Relaxed point defects in W31N48 (Amm2)

Each is one defect in a periodic cell, named by the atoms that it adds and removes. Nearby atoms may have rearranged, and its site needn't be the most stable one. Unless it was free, the lattice is the bulk crystal's, which may come from another functional.

One interstitial H atom (HN48W31), relaxed in r2SCAN with the lattice free:
80
Lattice="-0.0093 8.6145 4.9986 -0.0093 -8.6145 4.9986 10.0352 0 -0.0186" pbc="T T T"
W 7.738 -0.015 0.029
W 2.311 -0.015 0.094
N 3.766 -0.015 1.585
N 6.309 -0.015 1.585
N 3.759 2.894 1.672
N 6.3 2.894 1.669
W 2.535 4.257 2.474
W 7.526 4.26 2.471
H 8.331 -0.015 2.557
N 8.78 -2.893 3.248
N 8.78 2.863 3.248
N 1.279 -2.899 3.27
W 5.033 -2.841 3.345
W 5.021 -0.015 3.262
W 5.033 2.811 3.345
N 1.279 2.869 3.27
W 5.024 5.782 3.353
N 1.263 -0.015 3.451
N 8.738 -0.015 3.485
N 3.755 -4.315 4.096
N 6.304 -4.318 4.094
W 0.022 -1.467 4.135
W 0.022 1.437 4.135
N 3.755 4.285 4.096
N 6.304 4.288 4.094
W 0.007 7.046 4.099
W 0.008 -4.295 4.18
N 3.757 -1.408 4.18
N 6.293 -1.405 4.195
N 3.757 1.379 4.18
N 6.293 1.375 4.195
W 0.008 4.265 4.18
N 3.766 7.223 4.196
N 6.271 7.229 4.187
W 2.518 -0.015 4.931
W 7.442 -0.015 5.113
N 1.284 -7.162 5.721
N 8.757 -7.17 5.699
N 1.284 7.132 5.721
N 8.757 7.14 5.699
W 5.023 -7.161 5.829
W 5.021 -4.319 5.763
N 8.771 -4.329 5.845
N 1.269 -1.401 5.804
N 8.763 -1.408 5.776
N 1.269 1.371 5.804
N 8.763 1.378 5.776
W 5.021 4.289 5.763
N 8.77 4.299 5.845
W 5.023 7.131 5.829
N 1.272 -4.328 5.862
W 5.016 -1.498 5.857
W 5.016 1.468 5.857
N 1.272 4.298 5.862
W 0.003 -5.839 6.594
W 0.003 -2.856 6.612
N 3.754 -0.015 6.612
W 0.003 2.826 6.612
W 0.003 5.81 6.594
N 3.745 -2.936 6.679
N 6.286 -2.938 6.683
W -0.003 -0.015 6.698
N 6.286 -0.015 6.685
N 3.745 2.906 6.679
N 6.286 2.908 6.683
N 3.749 5.691 6.67
N 6.291 5.69 6.667
W 2.526 4.327 7.473
W 7.516 4.325 7.469
N 8.77 -2.958 8.25
N 8.77 2.928 8.25
N 1.265 -2.959 8.269
W 4.993 -0.015 8.302
N 1.265 2.929 8.269
N 1.234 -0.015 8.404
N 8.794 -0.015 8.369
W 5.015 2.802 8.351
W -0.002 1.539 9.097
N 3.757 1.362 9.195
N 6.261 1.356 9.186
